Relaxed structures from a DFT study of S substituting for Ni at the coincidence interface of NiAl(110) with O-terminated α-quartz SiO2(0001)

They can include metastable forms and reference structures, such as a clean host or a free molecule. Learned potentials proposed many of the starting structures, and made any amorphous part.

A slab (Al92Ni91O96SSi40, net moment 1.9 μB), relaxed in r2SCAN with the first 54 atoms held:
320
Lattice="8.5906 0 0 0 20.2483 0 0 0 36.5" pbc="T T F"
Si 1.721 12.199 15.049
O 2.204 10.683 15.067
Si 1.805 7.101 15.336
Si 5.924 9.851 15.316
Si 1.688 17.089 15.341
Si 6.051 14.707 15.378
Si 6.151 19.43 15.353
Si 1.35 2.234 15.541
Si 5.831 4.633 15.468
O 5.475 0.411 16.125
O 1.165 8.38 16.137
O 6.087 8.532 16.229
O 5.422 11.062 16.289
O 6.557 13.489 16.318
O 2.344 15.921 16.283
O 1.01 3.581 16.354
O 2.326 6.003 16.386
O 5.229 15.69 16.383
O 0.728 17.831 16.438
O 6.41 18.176 16.367
O 6.87 3.853 16.504
Al 2.36 9.73 16.47
O 1.416 0.973 16.603
O 4.889 5.296 16.65
O 1.46 12.817 16.575
Al 8.49 4.444 17.481
Al 3.287 5 17.531
Al 5.874 12.322 17.498
Al 5.809 16.915 17.548
Al 3.006 16.685 17.829
Al 0.069 16.781 17.811
Al 0.117 0.612 17.944
Al 2.833 0.674 17.907
Al 5.644 0.659 17.853
Al 0.334 8.46 17.875
Al 0.188 12.48 17.932
Al 2.891 12.56 17.924
Ni 1.487 14.754 17.912
Al 5.774 8.43 17.958
Ni 4.417 14.513 18.017
Ni 7.367 14.653 18.017
Al 5.869 4.613 18.116
Ni 4.17 10.477 18.078
Ni 1.561 18.764 18.133
Ni 7.201 18.951 18.122
Ni 7.101 2.482 18.219
Ni 1.925 3.15 18.195
Ni 1.363 6.28 18.234
Ni 4.206 18.799 18.171
Ni 4.3 2.659 18.31
Ni 7.466 6.517 18.319
Ni 7.521 10.481 18.267
Ni 2.962 8.428 18.371
Ni 1.549 10.507 18.466
O 3.62 18.619 6.503
O 4.513 12.818 6.593
O 8.093 16.006 6.605
O 0.291 10.148 6.721
O 0.012 0.39 6.844
O 4.61 2.858 6.843
O 8.557 5.291 6.85
O 4.348 7.271 6.869
O 5.25 11.876 7.677
O 0.922 4.361 7.766
O 5.012 16.924 7.788
O 0.913 19.722 7.819
O 5.271 1.831 7.902
O 0.965 9.303 7.918
Si 7.526 16.323 8.049
Si 3.848 18.123 8.016
O 5.217 6.63 8.068
Si 4.049 12.87 8.143
Si 8.335 10.337 8.232
O 6.292 17.476 8.169
Si 8.289 0.367 8.43
Si 4.066 2.821 8.364
Si 8.296 5.2 8.441
Si 3.971 7.627 8.402
O 2.628 12.287 8.579
O 6.916 9.771 8.677
O 6.961 14.954 8.741
O 2.579 17.403 8.698
O 2.62 2.279 8.757
O 7.056 4.422 9.072
O 2.669 7.04 9.105
O 4.365 9.041 9.066
O 0.115 11.643 9.106
O 4.423 14.1 9.107
O 8.552 17.044 9.09
O 4.403 19.228 9.071
O 7.015 19.919 9.057
O 0.129 1.599 9.385
O 4.447 3.979 9.424
O 0.092 6.423 9.422
Si 5.734 9.573 9.749
Si 1.529 12.128 9.747
Si 5.807 14.618 9.795
Si 1.382 17.335 9.763
Si 5.695 19.638 9.929
Si 1.565 2.074 9.953
Si 5.845 4.386 10.13
Si 1.427 6.998 10.13
O 5.404 10.953 10.513
O 1.347 13.517 10.525
O 1.287 18.725 10.612
O 5.353 0.792 10.682
O 1.101 8.476 10.689
O 5.471 15.913 10.69
O 1.327 3.46 10.763
O 5.668 5.838 10.815
O 6.234 8.461 10.813
O 2.007 10.986 10.79
O 6.307 13.432 10.779
O 1.712 16.149 10.814
O 2.147 0.958 10.963
O 6 18.515 11.058
O 6.157 3.275 11.268
O 1.823 5.998 11.356
Si 1.655 9.666 11.635
Si 5.829 12.111 11.555
Si 1.588 14.736 11.551
Si 6.063 7.129 11.69
Si 5.788 17.074 11.746
Si 1.778 19.813 11.689
Si 5.725 1.824 11.849
Si 1.515 4.523 11.953
O 3.014 9.156 12.33
O 2.977 14.538 12.372
O 7.461 6.892 12.469
O 7.064 11.632 12.461
O 4.531 12.422 12.475
O 0.285 14.746 12.534
O 3.07 19.315 12.512
O 7.15 16.767 12.577
O 4.382 2.006 12.743
O 0.517 10.004 12.728
O 4.487 17.105 12.73
O 0.581 20.117 12.73
O 6.929 1.28 12.766
O 0.125 4.592 12.815
O 4.872 7.339 12.763
O 2.749 4.112 12.925
Si 3.886 13.626 13.338
Si 3.948 8.472 13.431
Si 8.174 15.881 13.443
Si 8.121 11.024 13.493
Si 3.876 18.368 13.533
Si 8.121 0.66 13.641
Si 8.047 5.868 13.561
Si 3.683 3.058 13.719
O 0.822 16.733 14.042
O 4.851 9.607 14.132
O 5.102 14.36 14.113
O 5.176 19.107 14.118
O 0.358 12.251 14.18
O 0.23 1.9 14.435
O 0.664 6.548 14.374
O 4.873 3.827 14.5
O 2.901 13.115 14.499
O 6.825 5.526 14.576
O 3.068 7.731 14.57
O 7.354 10.218 14.66
O 7.588 19.859 14.744
O 2.796 2.309 14.84
O 7.402 15.331 14.755
O 2.925 17.975 14.787
Ni 7.177 16.69 19.717
Ni 4.482 12.615 19.764
Ni 7.212 12.613 19.825
Ni 1.525 16.652 19.849
Ni 4.456 16.677 19.776
Ni 7.222 0.532 19.93
Al 0.118 14.62 19.904
Al 2.967 14.636 19.872
Al 5.852 14.645 19.902
Ni 1.516 0.437 19.993
Ni 4.361 0.492 20
Al 0.157 2.539 19.963
Ni 7.338 4.529 20.024
Ni 4.299 4.554 20.018
Al 5.812 6.527 20.04
Al 2.989 6.611 20.005
Ni 7.271 8.548 19.996
Al 5.835 10.587 19.978
Ni 1.552 12.593 20.017
Al 0.062 18.698 19.988
Al 5.802 18.742 19.994
Al 5.795 2.543 20.132
Ni 1.557 4.577 20.139
Ni 4.518 8.578 20.125
Al 2.921 18.69 20.059
Al 2.913 2.478 20.178
Al 0.155 6.569 20.217
Ni 1.478 8.593 20.243
Al 0.077 10.595 20.235
Al 3.062 10.557 20.166
Ni 1.547 14.63 21.881
Ni 7.241 14.644 21.929
Ni 4.418 14.659 21.9
Al 0.067 16.652 21.898
Al 2.98 16.654 21.904
Al 5.836 16.674 21.91
Al 0.075 0.471 22.015
Al 5.83 0.474 22.03
Ni 7.285 2.496 22.03
Ni 4.405 6.535 22.05
Al 0.078 12.637 22.009
Al 3.02 12.632 21.988
Al 5.819 12.635 21.951
Ni 1.489 18.674 22.017
Ni 4.404 18.684 22.004
Ni 7.248 18.692 22.014
Al 2.946 0.458 22.056
Ni 1.484 2.493 22.09
Ni 4.386 2.495 22.095
Al 0.105 4.526 22.115
Al 2.961 4.527 22.125
Al 5.828 4.518 22.07
Ni 7.231 6.52 22.095
Ni 1.589 6.559 22.134
Al 2.998 8.568 22.129
Al 5.862 8.558 22.102
Ni 1.573 10.607 22.127
Ni 4.455 10.595 22.109
Ni 7.199 10.619 22.101
Al 0.075 8.57 22.152
Al 0.107 14.638 23.945
Al 2.969 14.648 23.942
Ni 1.535 16.661 23.901
Ni 1.565 12.609 24.015
Ni 7.216 12.623 24.033
Al 5.819 14.656 23.964
Ni 4.409 16.683 23.974
Ni 7.237 16.667 24.005
Al 0.1 18.696 24.025
Al 2.944 18.701 24.016
Al 5.828 18.692 24.03
Ni 1.51 0.49 24.059
Ni 4.414 0.473 24.061
Ni 7.247 0.468 24.081
Al 0.086 2.506 24.103
Al 2.945 2.497 24.104
Al 5.848 2.487 24.094
Ni 4.415 4.494 24.128
Al 2.993 6.539 24.144
Al 5.817 6.537 24.134
Al 0.101 6.552 24.123
Ni 4.417 8.56 24.13
Ni 7.259 8.572 24.143
Al 0.094 10.602 24.087
Al 2.986 10.596 24.101
Al 5.833 10.604 24.121
Ni 4.418 12.622 24.083
Ni 1.521 4.536 24.155
Ni 7.254 4.529 24.158
Ni 1.535 8.576 24.157
Ni 7.288 14.675 25.943
Al 0.183 16.655 25.921
Al 0.095 12.633 25.98
Ni 1.553 14.627 25.972
Ni 4.343 14.679 25.952
Al 2.917 16.689 25.956
Ni 7.302 18.65 26.018
Ni 4.356 18.693 25.984
Al 0.083 0.484 26.08
Al 2.979 0.48 26.064
Ni 1.499 2.487 26.138
Ni 4.417 2.469 26.081
Ni 7.263 2.511 26.124
Al 2.972 4.51 26.14
Ni 1.565 6.561 26.129
Ni 7.239 6.558 26.13
Al 2.985 8.592 26.135
Al 5.817 8.587 26.136
Ni 1.521 10.596 26.094
Ni 4.407 10.614 26.087
Ni 7.261 10.615 26.094
Al 2.991 12.616 26.102
Al 5.786 16.665 26.111
Ni 1.524 18.74 26.094
Al 5.874 0.403 26.176
Al 5.812 4.538 26.173
Al 0.104 4.564 26.173
Ni 4.389 6.564 26.199
Al 0.098 8.551 26.175
Al 5.779 12.709 26.195
Ni 1.472 12.637 27.916
Ni 7.351 12.616 27.931
Ni 5.884 14.754 27.94
Ni 7.485 16.691 27.867
Ni 1.625 0.441 28.006
Ni 4.374 0.516 28.043
Al 0.072 14.598 28.047
Ni 4.163 16.542 27.951
Ni 1.502 16.695 28.023
Ni 5.762 18.522 27.984
Al 5.749 2.535 28.111
Ni 1.554 4.485 28.062
Ni 0.101 6.471 28.1
Ni 1.56 8.64 28.083
Ni 4.386 8.674 28.07
Ni 7.237 8.663 28.083
Al 5.841 10.66 28.148
Al 2.969 14.547 28.083
Al 3.098 18.672 28.147
Al 0.056 18.773 28.074
Al 0.102 2.479 28.213
Al 2.984 2.522 28.202
Ni 7.268 4.449 28.153
Ni 4.346 4.64 28.16
Al 5.915 6.652 28.222
Al 0.11 10.658 28.213
Al 2.95 10.681 28.157
Al 2.859 6.603 28.273
Al 6.434 0.107 29.113
Al 5.863 16.68 29.54
S 0.041 0.497 29.677
Al 0.093 7.996 29.785
Al 5.822 4.537 29.986
Al 0.024 16.658 29.951

A slab (Al92Ni92O96Si40, net moment 2 μB), relaxed in r2SCAN with the first 54 atoms held:
320
Lattice="8.5906 0 0 0 20.2483 0 0 0 36.5" pbc="T T F"
Si 1.721 12.199 15.049
O 2.204 10.683 15.067
Si 1.805 7.101 15.336
Si 5.924 9.851 15.316
Si 1.688 17.089 15.341
Si 6.051 14.707 15.378
Si 6.151 19.43 15.353
Si 1.35 2.234 15.541
Si 5.831 4.633 15.468
O 5.475 0.411 16.125
O 1.165 8.38 16.137
O 6.087 8.532 16.229
O 5.422 11.062 16.289
O 6.557 13.489 16.318
O 2.344 15.921 16.283
O 1.01 3.581 16.354
O 2.326 6.003 16.386
O 5.229 15.69 16.383
O 0.728 17.831 16.438
O 6.41 18.176 16.367
O 6.87 3.853 16.504
Al 2.36 9.73 16.47
O 1.416 0.973 16.603
O 4.889 5.296 16.65
O 1.46 12.817 16.575
Al 8.49 4.444 17.481
Al 3.287 5 17.531
Al 5.874 12.322 17.498
Al 5.809 16.915 17.548
Al 3.006 16.685 17.829
Al 0.069 16.781 17.811
Al 0.117 0.612 17.944
Al 2.833 0.674 17.907
Al 5.644 0.659 17.853
Al 0.334 8.46 17.875
Al 0.188 12.48 17.932
Al 2.891 12.56 17.924
Ni 1.487 14.754 17.912
Al 5.774 8.43 17.958
Ni 4.417 14.513 18.017
Ni 7.367 14.653 18.017
Al 5.869 4.613 18.116
Ni 4.17 10.477 18.078
Ni 1.561 18.764 18.133
Ni 7.201 18.951 18.122
Ni 7.101 2.482 18.219
Ni 1.925 3.15 18.195
Ni 1.363 6.28 18.234
Ni 4.206 18.799 18.171
Ni 4.3 2.659 18.31
Ni 7.466 6.517 18.319
Ni 7.521 10.481 18.267
Ni 2.962 8.428 18.371
Ni 1.549 10.507 18.466
O 3.619 18.62 6.504
O 4.514 12.817 6.594
O 8.093 16.006 6.605
O 0.291 10.149 6.721
O 0.011 0.393 6.843
O 4.612 2.855 6.845
O 8.557 5.292 6.849
O 4.348 7.27 6.87
O 5.251 11.876 7.678
O 0.922 4.362 7.766
O 5.013 16.924 7.788
O 0.912 19.723 7.817
O 5.271 1.83 7.906
O 0.965 9.303 7.918
Si 7.526 16.324 8.05
Si 3.849 18.122 8.017
O 5.217 6.63 8.068
Si 4.05 12.869 8.143
Si 8.335 10.337 8.232
O 6.292 17.476 8.17
Si 8.287 0.368 8.429
Si 4.066 2.82 8.365
Si 8.296 5.2 8.44
Si 3.971 7.627 8.402
O 2.628 12.287 8.579
O 6.916 9.771 8.678
O 6.961 14.955 8.742
O 2.579 17.402 8.698
O 2.62 2.279 8.757
O 7.056 4.423 9.071
O 2.669 7.04 9.105
O 4.365 9.041 9.066
O 0.115 11.643 9.106
O 4.423 14.1 9.107
O 8.552 17.044 9.09
O 4.402 19.227 9.072
O 7.014 19.92 9.055
O 0.128 1.599 9.385
O 4.447 3.979 9.425
O 0.092 6.423 9.421
Si 5.734 9.573 9.749
Si 1.529 12.128 9.747
Si 5.807 14.618 9.795
Si 1.382 17.335 9.763
Si 5.695 19.638 9.929
Si 1.565 2.074 9.953
Si 5.845 4.386 10.13
Si 1.427 6.998 10.13
O 5.403 10.953 10.513
O 1.347 13.518 10.525
O 1.287 18.725 10.611
O 5.353 0.792 10.682
O 1.101 8.476 10.688
O 5.471 15.913 10.69
O 1.327 3.46 10.763
O 5.668 5.838 10.816
O 6.234 8.461 10.813
O 2.007 10.986 10.79
O 6.306 13.432 10.779
O 1.712 16.149 10.815
O 2.147 0.958 10.963
O 6.002 18.515 11.057
O 6.157 3.275 11.268
O 1.822 5.998 11.356
Si 1.655 9.666 11.636
Si 5.829 12.111 11.555
Si 1.588 14.736 11.551
Si 6.063 7.13 11.69
Si 5.789 17.075 11.746
Si 1.777 19.813 11.689
Si 5.725 1.824 11.849
Si 1.515 4.523 11.953
O 3.014 9.156 12.33
O 2.978 14.537 12.372
O 7.461 6.893 12.469
O 7.064 11.631 12.46
O 4.531 12.422 12.476
O 0.285 14.746 12.535
O 3.07 19.315 12.513
O 7.151 16.767 12.577
O 4.381 2.006 12.743
O 0.517 10.003 12.728
O 4.488 17.106 12.729
O 0.58 20.117 12.729
O 6.928 1.28 12.767
O 0.124 4.592 12.815
O 4.872 7.339 12.763
O 2.749 4.113 12.926
Si 3.886 13.626 13.338
Si 3.948 8.472 13.431
Si 8.174 15.881 13.443
Si 8.122 11.023 13.493
Si 3.876 18.369 13.533
Si 8.121 0.66 13.641
Si 8.047 5.869 13.561
Si 3.683 3.058 13.719
O 0.822 16.733 14.042
O 4.851 9.607 14.132
O 5.102 14.361 14.113
O 5.176 19.108 14.118
O 0.358 12.251 14.18
O 0.23 1.899 14.435
O 0.664 6.548 14.374
O 4.873 3.827 14.499
O 2.901 13.115 14.499
O 6.825 5.527 14.576
O 3.068 7.731 14.57
O 7.354 10.218 14.66
O 7.588 19.859 14.744
O 2.796 2.309 14.84
O 7.402 15.331 14.755
O 2.925 17.974 14.787
Ni 7.176 16.69 19.714
Ni 4.482 12.614 19.765
Ni 7.212 12.614 19.825
Ni 1.525 16.65 19.847
Ni 4.454 16.679 19.776
Ni 7.223 0.533 19.93
Al 0.116 14.621 19.904
Al 2.967 14.636 19.871
Al 5.851 14.646 19.902
Ni 1.516 0.438 19.993
Ni 4.361 0.493 19.997
Al 0.158 2.54 19.961
Ni 7.34 4.53 20.023
Ni 4.299 4.555 20.016
Al 5.812 6.529 20.039
Al 2.99 6.613 20.006
Ni 7.272 8.547 19.996
Al 5.836 10.588 19.98
Ni 1.551 12.594 20.017
Al 0.062 18.699 19.987
Al 5.803 18.743 19.993
Al 5.797 2.546 20.13
Ni 1.558 4.579 20.137
Ni 4.518 8.581 20.125
Al 2.92 18.692 20.059
Al 2.913 2.479 20.178
Al 0.156 6.571 20.218
Ni 1.479 8.594 20.245
Al 0.076 10.595 20.237
Al 3.061 10.559 20.167
Ni 1.547 14.634 21.881
Ni 7.237 14.65 21.93
Ni 4.417 14.661 21.899
Al 0.066 16.655 21.894
Al 2.98 16.658 21.9
Al 5.834 16.677 21.908
Al 0.076 0.474 22.014
Al 5.834 0.477 22.027
Ni 7.288 2.502 22.028
Ni 4.405 6.539 22.049
Al 0.077 12.641 22.009
Al 3.019 12.635 21.989
Al 5.819 12.638 21.953
Ni 1.486 18.68 22.017
Ni 4.407 18.687 22.001
Ni 7.25 18.697 22.014
Al 2.945 0.462 22.058
Ni 1.483 2.495 22.09
Ni 4.39 2.496 22.09
Al 0.107 4.529 22.113
Al 2.965 4.529 22.122
Al 5.826 4.521 22.069
Ni 7.23 6.518 22.099
Ni 1.591 6.559 22.135
Al 2.999 8.571 22.13
Al 5.863 8.561 22.103
Ni 1.572 10.611 22.133
Ni 4.455 10.598 22.108
Ni 7.199 10.623 22.106
Al 0.075 8.573 22.153
Al 0.106 14.64 23.941
Al 2.968 14.649 23.94
Ni 1.535 16.662 23.894
Ni 4.431 0.474 24.048
Ni 1.564 12.613 24.019
Ni 7.215 12.63 24.039
Al 5.816 14.659 23.966
Ni 4.402 16.686 23.971
Ni 7.238 16.668 23.996
Al 0.098 18.697 24.028
Al 2.943 18.703 24.007
Al 5.828 18.693 24.03
Ni 1.492 0.494 24.068
Ni 7.257 0.474 24.087
Al 0.087 2.516 24.106
Al 2.951 2.499 24.094
Al 5.847 2.492 24.093
Ni 4.413 4.499 24.132
Ni 7.253 4.54 24.15
Al 2.996 6.545 24.146
Al 5.814 6.543 24.136
Al 0.103 6.555 24.122
Ni 4.417 8.566 24.13
Ni 7.258 8.576 24.146
Al 0.093 10.605 24.091
Al 2.986 10.599 24.105
Al 5.832 10.608 24.123
Ni 4.415 12.624 24.088
Ni 1.53 4.544 24.15
Ni 1.537 8.581 24.158
Ni 7.295 14.67 25.942
Al 0.184 16.66 25.918
Al 3.003 0.48 26.011
Al 0.093 12.632 25.985
Ni 1.546 14.621 25.961
Ni 4.335 14.679 25.954
Al 2.909 16.686 25.954
Ni 7.3 18.639 26.017
Ni 4.342 18.687 25.98
Al 0.076 0.492 26.121
Ni 1.521 2.49 26.124
Ni 4.412 2.478 26.09
Ni 7.258 2.519 26.106
Al 2.97 4.512 26.146
Ni 1.56 6.566 26.122
Ni 7.246 6.559 26.124
Al 2.985 8.591 26.138
Al 5.817 8.586 26.138
Ni 1.52 10.598 26.099
Ni 4.407 10.613 26.09
Ni 7.26 10.616 26.099
Al 2.99 12.614 26.109
Al 5.778 16.659 26.094
Ni 1.527 18.741 26.088
Al 5.875 0.399 26.17
Al 0.109 4.55 26.175
Al 5.815 4.539 26.171
Ni 4.39 6.561 26.205
Al 0.098 8.555 26.177
Al 5.777 12.709 26.197
Ni 7.462 16.679 27.838
Ni 1.465 12.641 27.922
Ni 7.351 12.62 27.934
Ni 5.875 14.74 27.93
Ni 4.157 16.546 27.948
Ni 1.714 0.453 27.953
Ni 4.376 0.501 28.021
Ni 1.488 16.692 28.012
Ni 5.735 18.507 27.967
Al 5.773 2.512 28.116
Ni 7.264 4.45 28.139
Ni 1.558 4.474 28.06
Ni 0.106 6.46 28.099
Ni 1.558 8.635 28.086
Ni 4.386 8.668 28.073
Ni 7.24 8.659 28.086
Al 0.068 14.613 28.071
Al 2.955 14.556 28.081
Al 0.036 18.822 28.092
Al 0.091 2.415 28.235
Al 2.977 2.508 28.24
Ni 4.352 4.615 28.165
Al 5.92 6.646 28.217
Al 0.108 10.657 28.217
Al 2.947 10.677 28.16
Al 5.842 10.656 28.151
Al 3.077 18.674 28.169
Al 2.857 6.591 28.27
Al 6.474 0.092 29.131
Al 5.862 16.646 29.536
Ni 0.076 0.42 29.604
Al 0.091 7.981 29.787
Al 8.58 16.83 29.941
Al 5.837 4.54 29.988

A slab (Al92Ni91O96SSi40, net moment 1.7 μB), relaxed in r2SCAN with the first 54 atoms held:
320
Lattice="8.5906 0 0 0 20.2483 0 0 0 36.5" pbc="T T F"
Si 1.721 12.199 15.049
O 2.204 10.683 15.067
Si 1.805 7.101 15.336
Si 5.924 9.851 15.316
Si 1.688 17.089 15.341
Si 6.051 14.707 15.378
Si 6.151 19.43 15.353
Si 1.35 2.234 15.541
Si 5.831 4.633 15.468
O 5.475 0.411 16.125
O 1.165 8.38 16.137
O 6.087 8.532 16.229
O 5.422 11.062 16.289
O 6.557 13.489 16.318
O 2.344 15.921 16.283
O 1.01 3.581 16.354
O 2.326 6.003 16.386
O 5.229 15.69 16.383
O 0.728 17.831 16.438
O 6.41 18.176 16.367
O 6.87 3.853 16.504
Al 2.36 9.73 16.47
O 1.416 0.973 16.603
O 4.889 5.296 16.65
O 1.46 12.817 16.575
Al 8.49 4.444 17.481
Al 3.287 5 17.531
Al 5.874 12.322 17.498
Al 5.809 16.915 17.548
Al 3.006 16.685 17.829
Al 0.069 16.781 17.811
Al 0.117 0.612 17.944
Al 2.833 0.674 17.907
Al 5.644 0.659 17.853
Al 0.334 8.46 17.875
Al 0.188 12.48 17.932
Al 2.891 12.56 17.924
Ni 1.487 14.754 17.912
Al 5.774 8.43 17.958
Ni 4.417 14.513 18.017
Ni 7.367 14.653 18.017
Al 5.869 4.613 18.116
Ni 4.17 10.477 18.078
Ni 1.561 18.764 18.133
Ni 7.201 18.951 18.122
Ni 7.101 2.482 18.219
Ni 1.925 3.15 18.195
Ni 1.363 6.28 18.234
Ni 4.206 18.799 18.171
Ni 4.3 2.659 18.31
Ni 7.466 6.517 18.319
Ni 7.521 10.481 18.267
Ni 2.962 8.428 18.371
Ni 1.549 10.507 18.466
O 3.618 18.618 6.503
O 4.514 12.817 6.594
O 8.094 16.004 6.605
O 0.291 10.148 6.721
O 0.009 0.393 6.843
O 4.613 2.854 6.846
O 8.557 5.291 6.85
O 4.348 7.269 6.87
O 5.251 11.876 7.678
O 0.923 4.362 7.766
O 5.014 16.924 7.786
O 0.912 19.724 7.816
O 5.272 1.829 7.907
O 0.965 9.303 7.919
Si 7.527 16.323 8.05
Si 3.849 18.122 8.016
O 5.218 6.63 8.069
Si 4.05 12.869 8.143
Si 8.335 10.337 8.232
O 6.293 17.476 8.17
Si 8.288 0.369 8.429
Si 4.067 2.82 8.366
Si 8.297 5.2 8.441
Si 3.971 7.627 8.402
O 2.628 12.287 8.579
O 6.916 9.771 8.678
O 6.962 14.954 8.742
O 2.581 17.401 8.699
O 2.621 2.279 8.757
O 7.056 4.423 9.072
O 2.669 7.04 9.105
O 4.365 9.041 9.066
O 0.115 11.643 9.105
O 4.423 14.099 9.107
O 8.554 17.044 9.089
O 4.404 19.228 9.07
O 7.016 19.92 9.058
O 0.129 1.6 9.385
O 4.447 3.979 9.424
O 0.093 6.423 9.422
Si 5.734 9.573 9.749
Si 1.529 12.128 9.747
Si 5.807 14.618 9.795
Si 1.383 17.335 9.763
Si 5.695 19.638 9.929
Si 1.565 2.074 9.953
Si 5.846 4.386 10.131
Si 1.427 6.998 10.13
O 5.404 10.953 10.512
O 1.347 13.518 10.524
O 1.287 18.725 10.611
O 5.352 0.792 10.682
O 1.102 8.476 10.689
O 5.47 15.914 10.69
O 1.327 3.46 10.763
O 5.669 5.838 10.816
O 6.234 8.461 10.814
O 2.007 10.986 10.79
O 6.307 13.433 10.78
O 1.712 16.149 10.815
O 2.147 0.959 10.963
O 6 18.515 11.058
O 6.157 3.275 11.268
O 1.823 5.999 11.357
Si 1.655 9.666 11.636
Si 5.829 12.111 11.555
Si 1.589 14.736 11.551
Si 6.063 7.13 11.69
Si 5.788 17.074 11.746
Si 1.777 19.813 11.689
Si 5.725 1.824 11.849
Si 1.515 4.524 11.953
O 3.014 9.156 12.33
O 2.978 14.537 12.371
O 7.461 6.893 12.469
O 7.065 11.631 12.46
O 4.532 12.421 12.476
O 0.285 14.746 12.535
O 3.07 19.315 12.512
O 7.151 16.767 12.576
O 4.382 2.006 12.743
O 0.518 10.003 12.729
O 4.488 17.105 12.73
O 0.581 20.116 12.73
O 6.929 1.28 12.766
O 0.125 4.592 12.815
O 4.872 7.338 12.763
O 2.749 4.112 12.926
Si 3.886 13.626 13.338
Si 3.948 8.472 13.431
Si 8.174 15.881 13.443
Si 8.122 11.023 13.493
Si 3.877 18.368 13.533
Si 8.121 0.66 13.641
Si 8.047 5.869 13.561
Si 3.683 3.058 13.72
O 0.822 16.733 14.042
O 4.851 9.607 14.132
O 5.101 14.36 14.114
O 5.176 19.108 14.118
O 0.359 12.251 14.18
O 0.23 1.899 14.435
O 0.664 6.548 14.374
O 4.873 3.826 14.5
O 2.901 13.115 14.499
O 6.825 5.527 14.576
O 3.068 7.731 14.569
O 7.354 10.218 14.66
O 7.588 19.859 14.744
O 2.797 2.309 14.84
O 7.402 15.331 14.754
O 2.925 17.974 14.787
Ni 7.178 16.691 19.724
Ni 4.482 12.617 19.762
Ni 7.213 12.618 19.824
Ni 4.451 16.68 19.79
Ni 7.222 0.533 19.923
Al 0.119 14.625 19.908
Al 2.968 14.639 19.879
Al 5.849 14.65 19.908
Ni 1.527 16.649 19.861
Ni 1.517 0.439 19.983
Ni 4.358 0.49 19.987
Al 0.157 2.542 19.958
Ni 7.336 4.528 20.026
Ni 4.3 4.557 20.018
Al 5.811 6.53 20.037
Al 2.988 6.613 20.006
Ni 7.272 8.549 19.996
Al 5.836 10.591 19.975
Ni 1.552 12.593 20.016
Al 0.065 18.695 19.988
Al 5.803 18.739 19.994
Al 5.793 2.544 20.129
Ni 1.558 4.577 20.138
Ni 4.519 8.584 20.124
Al 2.917 18.685 20.063
Al 2.916 2.48 20.176
Al 0.156 6.57 20.216
Ni 1.476 8.594 20.24
Al 0.076 10.599 20.235
Al 3.062 10.56 20.163
Al 5.819 12.642 21.945
Ni 1.547 14.635 21.901
Ni 7.247 14.649 21.93
Ni 4.414 14.667 21.913
Al 0.08 16.654 21.924
Al 2.969 16.658 21.938
Al 5.838 16.674 21.928
Al 0.075 0.475 21.996
Al 2.945 0.458 22.039
Al 5.828 0.472 22.011
Ni 7.281 2.5 22.024
Ni 4.407 6.54 22.047
Al 0.082 12.643 22.01
Al 3.022 12.639 21.984
Ni 1.481 18.681 22.029
Ni 4.405 18.675 21.998
Ni 7.257 18.691 22.013
Ni 1.48 2.499 22.077
Ni 4.391 2.488 22.1
Al 0.102 4.53 22.112
Al 2.964 4.531 22.122
Al 5.827 4.522 22.071
Ni 7.23 6.527 22.091
Ni 1.586 6.56 22.137
Al 0.075 8.574 22.148
Al 2.997 8.569 22.122
Al 5.864 8.563 22.098
Ni 1.577 10.609 22.121
Ni 4.455 10.597 22.103
Ni 7.197 10.626 22.098
Ni 1.502 0.494 24.028
Ni 4.406 0.487 24.03
Ni 7.252 0.479 24.039
Ni 1.581 12.615 24.01
Ni 7.216 12.631 24.014
Al 0.115 14.649 23.973
Al 2.973 14.657 23.97
Al 5.822 14.662 23.972
Ni 1.535 16.671 23.997
Ni 4.407 16.693 24.011
Ni 7.258 16.665 24.016
Al 0.093 18.692 24.047
Al 2.942 18.7 24.004
Al 5.838 18.695 24.017
Al 0.084 2.518 24.092
Al 2.944 2.51 24.085
Al 5.844 2.498 24.096
Ni 4.414 4.5 24.137
Ni 1.524 4.551 24.146
Al 2.996 6.545 24.14
Al 5.818 6.541 24.131
Al 0.097 6.554 24.124
Ni 1.535 8.577 24.148
Ni 4.418 8.564 24.115
Ni 7.259 8.575 24.139
Al 0.095 10.607 24.076
Al 2.987 10.598 24.096
Al 5.834 10.606 24.119
Ni 4.413 12.618 24.064
Ni 7.251 4.537 24.155
Ni 4.352 18.755 25.931
Al 0.112 0.475 26.039
Al 2.93 0.491 26.019
Al 0.098 12.639 25.95
Ni 1.569 14.662 26.031
Ni 4.357 14.679 25.966
Ni 7.279 14.658 25.966
Al 0.116 16.669 26.034
Ni 7.274 18.686 26.042
Al 5.833 0.437 26.094
Ni 1.521 2.519 26.088
Ni 4.388 2.494 26.104
Ni 7.265 2.503 26.113
Al 2.97 4.525 26.142
Ni 1.567 6.564 26.124
Ni 7.235 6.56 26.131
Al 2.985 8.588 26.124
Al 5.814 8.587 26.126
Ni 1.513 10.592 26.078
Ni 4.401 10.612 26.085
Ni 7.273 10.608 26.091
Al 2.994 12.622 26.107
Al 3.012 16.685 26.067
Al 5.812 16.672 26.107
Ni 1.555 18.682 26.083
Al 5.817 4.529 26.175
Al 0.102 4.56 26.179
Ni 4.396 6.559 26.19
Al 0.1 8.546 26.171
Al 5.786 12.684 26.158
Ni 1.421 12.613 27.892
Ni 7.367 12.569 27.912
Ni 1.545 0.474 27.97
Ni 4.31 0.535 27.971
Ni 7.323 0.524 27.997
Ni 5.91 14.571 27.965
Ni 1.565 16.703 28.011
Ni 7.33 16.686 28.042
Ni 5.708 18.586 27.979
Al 5.814 2.474 28.145
Ni 1.563 4.498 28.062
Ni 7.245 4.492 28.149
Ni 0.109 6.475 28.098
Ni 1.57 8.62 28.079
Ni 7.235 8.641 28.078
Ni 4.38 8.664 28.061
Al 5.84 10.636 28.13
Al 2.937 10.667 28.139
Al 2.893 14.52 28.133
Al 0.029 14.611 28.068
Al 3.059 18.714 28.113
Al 0.037 18.765 28.106
Al 0.124 2.497 28.22
Al 2.95 2.515 28.227
Ni 4.363 4.588 28.162
Al 5.894 6.649 28.22
Al 0.113 10.617 28.213
Al 2.882 6.586 28.267
Al 4.757 16.624 28.71
Al 5.802 20.131 29.638
S 4.533 14.623 29.722
Al 0.096 7.995 29.787
Al 0.183 16.685 29.892
Al 5.821 4.544 29.995
